Relaxed structures from a DFT study of As on C's site at the Lomer edge dislocation in C (Fd-3m)

They can include metastable forms and reference structures, such as a clean host or a free molecule. Learned potentials proposed many of the starting structures, and made any amorphous part.

The defect in the perfect supercell (AsC575, charge +1), relaxed in r2SCAN:
576
Lattice="13.0796 -12.3316 0 13.0796 12.3316 0 0 0 10.0687" pbc="T T T"
C 13.081 -10.788 0.001
C 14.532 -10.277 0.001
C 10.173 -8.729 0.001
C 14.529 -8.737 0.001
C 11.626 -8.218 0
C 15.98 -8.226 0.001
C 7.266 -6.676 0
C 11.624 -6.678 0
C 15.975 -6.685 0.002
C 8.719 -6.163 0
C 13.076 -6.165 0
C 17.423 -6.176 0.006
C 8.719 -4.623 0
C 13.073 -4.624 0.001
C 17.399 -4.627 0.018
C 5.814 -4.11 0
C 10.171 -4.11 0
C 14.523 -4.111 0.002
C 18.832 -4.117 0.023
C 5.814 -2.569 0
C 10.172 -2.57 0
C 14.527 -2.569 0.001
C 18.878 -2.559 0.001
C 23.262 -2.559 0.01
C 2.909 -2.055 0
C 7.267 -2.056 0
C 11.625 -2.056 0
C 15.979 -2.053 0.001
C 20.332 -1.996 0.023
C 2.907 -0.515 0
C 7.267 -0.516 0
C 11.626 -0.516 0
C 15.982 -0.512 0.001
C 20.335 -0.474 0.018
C 24.711 -0.506 0.001
C 0.004 0.003 0.001
C 4.36 -0.002 0
C 8.72 -0.003 0
C 13.079 -0.001 0
C 17.435 0.005 0.001
C 21.803 0.019 0.006
C 4.358 1.538 0
C 8.72 1.537 0
C 13.081 1.539 0
C 17.438 1.546 0.001
C 21.801 1.554 0.002
C 5.812 2.05 0.001
C 10.175 2.049 0
C 14.533 2.055 0
C 18.89 2.064 0.002
C 23.255 2.064 0.001
C 5.808 3.588 0.001
C 10.178 3.587 0.002
C 14.535 3.596 0
C 18.892 3.603 0.001
C 7.265 4.1 0.002
C 11.631 4.104 0.001
C 15.988 4.112 0
C 20.346 4.115 0
C 7.26 5.639 0.01
C 11.636 5.645 0.003
C 15.989 5.653 0
C 8.743 6.119 0.036
C 13.087 6.163 0.001
C 17.441 6.168 0
C 13.09 7.705 0.002
C 17.442 7.708 0
C 10.225 8.215 0.036
C 14.54 8.221 0
C 14.537 9.763 0
C 11.635 10.281 0.002
C 8.826 7.632 0.177
C 12.354 -10.274 1.259
C 12.351 -8.733 1.259
C 16.709 -8.739 1.26
C 9.446 -8.217 1.259
C 13.803 -8.222 1.259
C 9.445 -6.677 1.259
C 13.801 -6.681 1.26
C 18.158 -6.686 1.262
C 6.54 -6.163 1.259
C 10.898 -6.164 1.259
C 15.251 -6.168 1.261
C 6.541 -4.623 1.258
C 10.897 -4.624 1.259
C 15.244 -4.625 1.264
C 19.611 -4.634 1.268
C 7.993 -4.11 1.258
C 12.348 -4.111 1.259
C 16.689 -4.111 1.268
C 21.082 -4.117 1.314
C 3.636 -2.569 1.258
C 7.993 -2.569 1.258
C 12.35 -2.57 1.259
C 16.703 -2.567 1.261
C 21.079 -2.558 1.268
C 5.088 -2.056 1.258
C 9.446 -2.056 1.258
C 13.803 -2.055 1.259
C 18.158 -2.05 1.262
C 22.532 -2.047 1.265
C 0.73 -0.512 1.259
C 5.087 -0.515 1.259
C 9.446 -0.516 1.258
C 13.805 -0.515 1.259
C 18.161 -0.506 1.261
C 22.529 -0.504 1.262
C 2.182 0 1.259
C 6.54 -0.003 1.259
C 10.9 -0.004 1.258
C 15.257 0.001 1.259
C 19.612 0.023 1.268
C 23.983 0.006 1.26
C 2.179 1.541 1.259
C 6.539 1.537 1.259
C 10.902 1.536 1.259
C 15.259 1.542 1.259
C 23.98 1.547 1.26
C 19.615 1.556 1.264
C 7.993 2.049 1.26
C 3.632 2.053 1.259
C 12.355 2.051 1.259
C 16.712 2.058 1.259
C 21.072 2.065 1.261
C 7.994 3.587 1.262
C 12.357 3.592 1.259
C 16.713 3.599 1.259
C 21.072 3.603 1.26
C 5.083 4.105 1.26
C 9.455 4.089 1.269
C 13.81 4.108 1.259
C 18.166 4.115 1.259
C 9.462 5.616 1.279
C 13.813 5.65 1.259
C 18.167 5.655 1.259
C 6.534 6.157 1.265
C 10.915 6.155 1.266
C 15.264 6.166 1.259
C 10.939 7.704 1.279
C 15.266 7.707 1.259
C 12.376 8.22 1.269
C 16.717 8.222 1.258
C 12.362 9.764 1.262
C 13.812 10.278 1.26
C 13.08 -10.789 2.518
C 14.533 -10.276 2.518
C 10.172 -8.731 2.518
C 14.53 -8.736 2.518
C 11.625 -8.219 2.518
C 15.983 -8.223 2.518
C 7.266 -6.676 2.517
C 11.623 -6.679 2.518
C 15.98 -6.682 2.518
C 8.719 -6.164 2.517
C 13.075 -6.166 2.518
C 17.433 -6.169 2.519
C 8.719 -4.623 2.517
C 13.073 -4.625 2.519
C 17.43 -4.626 2.52
C 5.815 -4.11 2.517
C 10.171 -4.11 2.517
C 14.523 -4.111 2.519
C 18.886 -4.111 2.521
C 5.814 -2.569 2.517
C 10.172 -2.57 2.517
C 14.528 -2.569 2.518
C 18.89 -2.567 2.518
C 23.26 -2.566 2.521
C 2.91 -2.055 2.517
C 7.267 -2.056 2.517
C 11.624 -2.057 2.517
C 15.981 -2.053 2.519
C 20.344 -2.048 2.521
C 2.908 -0.514 2.517
C 7.267 -0.516 2.517
C 11.626 -0.517 2.517
C 15.983 -0.512 2.518
C 20.345 -0.504 2.52
C 24.709 -0.51 2.518
C 0.003 0.002 2.518
C 4.361 -0.001 2.517
C 8.72 -0.004 2.517
C 13.079 -0.002 2.517
C 17.436 0.004 2.519
C 21.8 0.007 2.519
C 4.359 1.539 2.517
C 8.721 1.536 2.518
C 13.081 1.539 2.517
C 17.438 1.546 2.518
C 21.799 1.548 2.518
C 10.177 2.045 2.519
C 5.813 2.051 2.518
C 14.534 2.055 2.517
C 18.89 2.065 2.519
C 23.253 2.06 2.518
C 5.811 3.592 2.518
C 10.18 3.582 2.522
C 14.536 3.595 2.517
C 18.892 3.603 2.518
C 7.266 4.103 2.519
C 11.633 4.103 2.519
C 15.988 4.112 2.517
C 20.345 4.116 2.518
C 7.266 5.644 2.521
C 11.637 5.644 2.521
C 15.99 5.652 2.517
C 8.723 6.153 2.526
C 13.089 6.163 2.519
C 17.442 6.168 2.517
C 8.724 7.704 2.546
C 13.096 7.706 2.522
C 17.443 7.708 2.517
C 10.186 8.222 2.526
C 14.543 8.221 2.519
C 14.539 9.763 2.518
C 11.633 10.279 2.519
C 12.353 -10.275 3.776
C 12.351 -8.734 3.776
C 16.71 -8.737 3.776
C 9.445 -8.218 3.776
C 13.804 -8.221 3.776
C 9.445 -6.677 3.776
C 13.802 -6.68 3.776
C 18.162 -6.683 3.776
C 6.54 -6.163 3.776
C 10.897 -6.165 3.776
C 15.254 -6.167 3.776
C 6.541 -4.623 3.776
C 10.896 -4.624 3.776
C 15.252 -4.625 3.776
C 19.617 -4.628 3.776
C 7.993 -4.11 3.776
C 12.347 -4.111 3.776
C 16.706 -4.111 3.776
C 21.075 -4.112 3.776
C 3.637 -2.569 3.776
C 7.993 -2.57 3.776
C 12.35 -2.57 3.776
C 16.708 -2.568 3.776
C 21.075 -2.566 3.776
C 5.088 -2.055 3.776
C 9.446 -2.057 3.776
C 13.802 -2.055 3.776
C 18.163 -2.053 3.776
C 22.529 -2.051 3.776
C 0.73 -0.512 3.776
C 5.087 -0.515 3.776
C 9.447 -0.517 3.776
C 13.804 -0.514 3.776
C 18.164 -0.51 3.776
C 22.528 -0.508 3.776
C 2.182 0 3.776
C 6.54 -0.002 3.776
C 10.901 -0.005 3.776
C 15.257 0.001 3.776
C 19.617 0.007 3.776
C 23.981 0.004 3.776
C 2.18 1.541 3.776
C 6.54 1.538 3.776
C 10.903 1.533 3.776
C 15.259 1.542 3.776
C 19.618 1.549 3.776
C 23.98 1.545 3.776
C 7.994 2.049 3.776
C 3.633 2.054 3.776
C 12.356 2.05 3.776
C 16.712 2.058 3.776
C 21.072 2.061 3.776
C 7.994 3.589 3.776
C 12.359 3.59 3.776
C 16.713 3.599 3.776
C 21.072 3.602 3.776
C 5.084 4.107 3.776
C 9.451 4.099 3.776
C 13.811 4.108 3.776
C 18.166 4.116 3.776
C 9.452 5.64 3.776
C 13.814 5.649 3.776
C 18.167 5.655 3.776
C 6.537 6.161 3.776
C 10.907 6.16 3.776
C 15.266 6.165 3.776
C 10.912 7.706 3.776
C 15.269 7.707 3.776
C 12.365 8.221 3.776
C 16.718 8.222 3.776
C 12.36 9.764 3.776
C 13.812 10.278 3.776
C 13.08 -10.789 5.034
C 14.533 -10.276 5.034
C 10.172 -8.731 5.034
C 14.53 -8.736 5.034
C 11.625 -8.219 5.034
C 15.983 -8.223 5.034
C 7.266 -6.676 5.034
C 11.623 -6.679 5.034
C 15.98 -6.682 5.033
C 8.719 -6.164 5.034
C 13.075 -6.166 5.034
C 17.433 -6.169 5.032
C 8.719 -4.623 5.034
C 13.073 -4.625 5.033
C 17.43 -4.626 5.032
C 5.815 -4.11 5.035
C 10.171 -4.11 5.034
C 14.523 -4.111 5.032
C 18.886 -4.111 5.031
C 5.814 -2.569 5.034
C 10.172 -2.57 5.034
C 14.528 -2.569 5.033
C 18.89 -2.567 5.034
C 23.26 -2.566 5.03
C 2.91 -2.055 5.034
C 7.267 -2.056 5.034
C 11.624 -2.057 5.034
C 15.981 -2.053 5.033
C 20.344 -2.048 5.031
C 2.908 -0.514 5.034
C 7.267 -0.516 5.034
C 11.626 -0.517 5.035
C 15.983 -0.512 5.033
C 20.345 -0.504 5.032
C 24.709 -0.51 5.033
C 0.003 0.002 5.034
C 4.361 -0.001 5.034
C 8.72 -0.004 5.034
C 13.079 -0.002 5.034
C 17.436 0.004 5.033
C 21.8 0.007 5.032
C 4.359 1.539 5.034
C 8.721 1.536 5.034
C 13.081 1.539 5.034
C 17.438 1.546 5.033
C 21.799 1.548 5.033
C 10.177 2.045 5.032
C 5.813 2.051 5.034
C 14.534 2.055 5.034
C 18.89 2.065 5.032
C 23.253 2.06 5.034
C 5.811 3.592 5.033
C 10.18 3.582 5.03
C 14.536 3.595 5.034
C 18.892 3.603 5.033
C 7.266 4.103 5.033
C 11.633 4.103 5.032
C 15.988 4.112 5.034
C 20.345 4.116 5.034
C 7.266 5.644 5.03
C 11.637 5.644 5.031
C 15.99 5.652 5.034
C 8.723 6.153 5.025
C 13.089 6.163 5.032
C 17.442 6.168 5.034
C 8.724 7.704 5.005
C 13.096 7.706 5.03
C 17.443 7.708 5.035
C 10.186 8.222 5.025
C 14.543 8.221 5.032
C 14.539 9.763 5.034
C 11.633 10.279 5.033
C 21.082 -4.117 6.238
C 12.354 -10.274 6.292
C 12.351 -8.733 6.292
C 16.709 -8.739 6.292
C 9.446 -8.217 6.292
C 13.803 -8.222 6.292
C 9.445 -6.677 6.293
C 13.801 -6.681 6.292
C 18.158 -6.686 6.29
C 6.54 -6.163 6.293
C 10.898 -6.164 6.293
C 15.251 -6.168 6.29
C 6.541 -4.623 6.293
C 10.897 -4.624 6.293
C 15.245 -4.625 6.287
C 19.611 -4.634 6.284
C 7.993 -4.11 6.293
C 12.348 -4.111 6.292
C 16.689 -4.112 6.284
C 3.636 -2.569 6.293
C 7.993 -2.569 6.293
C 12.35 -2.57 6.293
C 16.703 -2.567 6.29
C 21.079 -2.558 6.284
C 5.088 -2.056 6.293
C 9.446 -2.056 6.293
C 13.803 -2.055 6.292
C 18.158 -2.05 6.289
C 22.532 -2.047 6.287
C 0.73 -0.512 6.292
C 5.087 -0.515 6.293
C 9.446 -0.516 6.293
C 13.805 -0.515 6.293
C 18.161 -0.506 6.29
C 22.529 -0.504 6.29
C 2.182 0 6.292
C 6.54 -0.003 6.293
C 10.9 -0.004 6.293
C 15.257 0.001 6.292
C 19.612 0.022 6.284
C 23.983 0.006 6.291
C 2.179 1.541 6.292
C 6.539 1.537 6.292
C 10.902 1.536 6.292
C 15.259 1.542 6.293
C 23.98 1.547 6.292
C 19.615 1.556 6.287
C 7.993 2.049 6.292
C 3.632 2.053 6.292
C 12.355 2.051 6.293
C 16.712 2.058 6.292
C 21.072 2.065 6.29
C 7.994 3.587 6.289
C 12.357 3.592 6.292
C 16.713 3.599 6.293
C 21.072 3.603 6.292
C 5.083 4.105 6.291
C 9.455 4.089 6.282
C 13.81 4.108 6.293
C 18.166 4.115 6.292
C 9.462 5.616 6.272
C 13.813 5.65 6.292
C 18.167 5.655 6.293
C 6.534 6.157 6.287
C 10.915 6.155 6.285
C 15.264 6.166 6.293
C 10.939 7.704 6.272
C 15.266 7.707 6.292
C 12.376 8.22 6.282
C 16.717 8.222 6.293
C 12.362 9.764 6.289
C 13.812 10.278 6.292
C 8.826 7.632 7.374
C 15.975 -6.685 7.549
C 17.423 -6.176 7.546
C 17.399 -4.627 7.533
C 14.523 -4.111 7.55
C 18.832 -4.117 7.529
C 23.262 -2.559 7.542
C 20.332 -1.996 7.528
C 20.335 -0.474 7.533
C 21.803 0.019 7.546
C 21.801 1.554 7.549
C 10.178 3.587 7.549
C 7.265 4.1 7.549
C 7.26 5.639 7.542
C 11.636 5.645 7.549
C 8.743 6.119 7.515
C 13.09 7.705 7.549
C 10.225 8.215 7.515
C 11.635 10.281 7.549
C 13.081 -10.788 7.551
C 14.532 -10.277 7.551
C 10.173 -8.729 7.551
C 14.529 -8.737 7.551
C 11.626 -8.218 7.551
C 15.98 -8.226 7.55
C 7.266 -6.676 7.551
C 11.624 -6.678 7.551
C 8.719 -6.163 7.551
C 13.076 -6.165 7.551
C 8.719 -4.623 7.551
C 13.073 -4.624 7.551
C 5.814 -4.11 7.552
C 10.171 -4.11 7.551
C 5.814 -2.569 7.551
C 10.172 -2.57 7.551
C 14.527 -2.569 7.551
C 18.878 -2.559 7.551
C 2.909 -2.055 7.551
C 7.267 -2.056 7.551
C 11.625 -2.056 7.551
C 15.979 -2.053 7.55
C 2.907 -0.515 7.551
C 7.267 -0.516 7.551
C 11.626 -0.516 7.551
C 15.982 -0.512 7.551
C 24.711 -0.506 7.55
C 0.004 0.003 7.551
C 4.36 -0.002 7.551
C 8.72 -0.003 7.551
C 13.079 -0.001 7.551
C 17.435 0.005 7.55
C 4.358 1.538 7.551
C 8.72 1.537 7.551
C 13.081 1.539 7.551
C 17.438 1.546 7.551
C 5.812 2.05 7.551
C 10.175 2.049 7.551
C 14.533 2.055 7.551
C 18.89 2.064 7.55
C 23.255 2.064 7.55
C 5.808 3.588 7.55
C 14.535 3.596 7.551
C 18.892 3.603 7.551
C 11.631 4.104 7.551
C 15.988 4.112 7.551
C 20.346 4.115 7.551
C 15.989 5.653 7.551
C 13.087 6.163 7.551
C 17.441 6.168 7.551
C 17.442 7.708 7.551
C 14.54 8.221 7.551
C 14.537 9.763 7.551
C 12.356 -10.27 8.81
C 12.353 -8.731 8.81
C 16.703 -8.747 8.81
C 9.446 -8.217 8.81
C 13.804 -8.22 8.81
C 9.445 -6.677 8.81
C 13.801 -6.68 8.81
C 18.137 -6.714 8.81
C 6.54 -6.163 8.81
C 10.898 -6.164 8.81
C 15.252 -6.168 8.81
C 19.409 -4.699 8.81
C 6.54 -4.623 8.81
C 10.897 -4.624 8.81
C 15.246 -4.625 8.81
C 7.993 -4.11 8.81
C 12.349 -4.111 8.81
C 16.692 -4.11 8.81
As 21.072 -4.11 8.81
C 3.635 -2.569 8.81
C 7.993 -2.569 8.81
C 12.35 -2.57 8.81
C 16.702 -2.567 8.81
C 21.073 -2.345 8.81
C 5.088 -2.056 8.81
C 9.446 -2.056 8.81
C 13.802 -2.055 8.81
C 18.155 -2.047 8.81
C 22.554 -1.997 8.81
C 0.728 -0.513 8.81
C 5.087 -0.515 8.81
C 9.446 -0.516 8.81
C 13.805 -0.514 8.81
C 18.16 -0.504 8.81
C 22.548 -0.475 8.81
C 2.18 -0.001 8.81
C 6.54 -0.002 8.81
C 10.9 -0.003 8.81
C 15.257 0.001 8.81
C 19.612 0.019 8.81
C 23.992 0.021 8.81
C 2.178 1.538 8.81
C 6.539 1.538 8.81
C 10.902 1.536 8.81
C 15.259 1.542 8.81
C 19.616 1.554 8.81
C 23.986 1.555 8.81
C 3.628 2.049 8.81
C 7.993 2.051 8.81
C 12.355 2.052 8.81
C 16.712 2.058 8.81
C 21.072 2.064 8.81
C 7.994 3.591 8.81
C 12.357 3.592 8.81
C 16.713 3.599 8.81
C 21.072 3.603 8.81
C 5.071 4.091 8.81
C 9.451 4.1 8.81
C 13.809 4.109 8.81
C 18.166 4.115 8.81
C 9.461 5.639 8.81
C 13.812 5.65 8.81
C 18.167 5.655 8.81
C 6.494 6.119 8.81
C 10.912 6.157 8.81
C 15.264 6.166 8.81
C 10.917 7.698 8.81
C 15.265 7.707 8.81
C 12.364 8.22 8.81
C 16.716 8.222 8.81
C 12.358 9.764 8.81
C 13.81 10.277 8.81
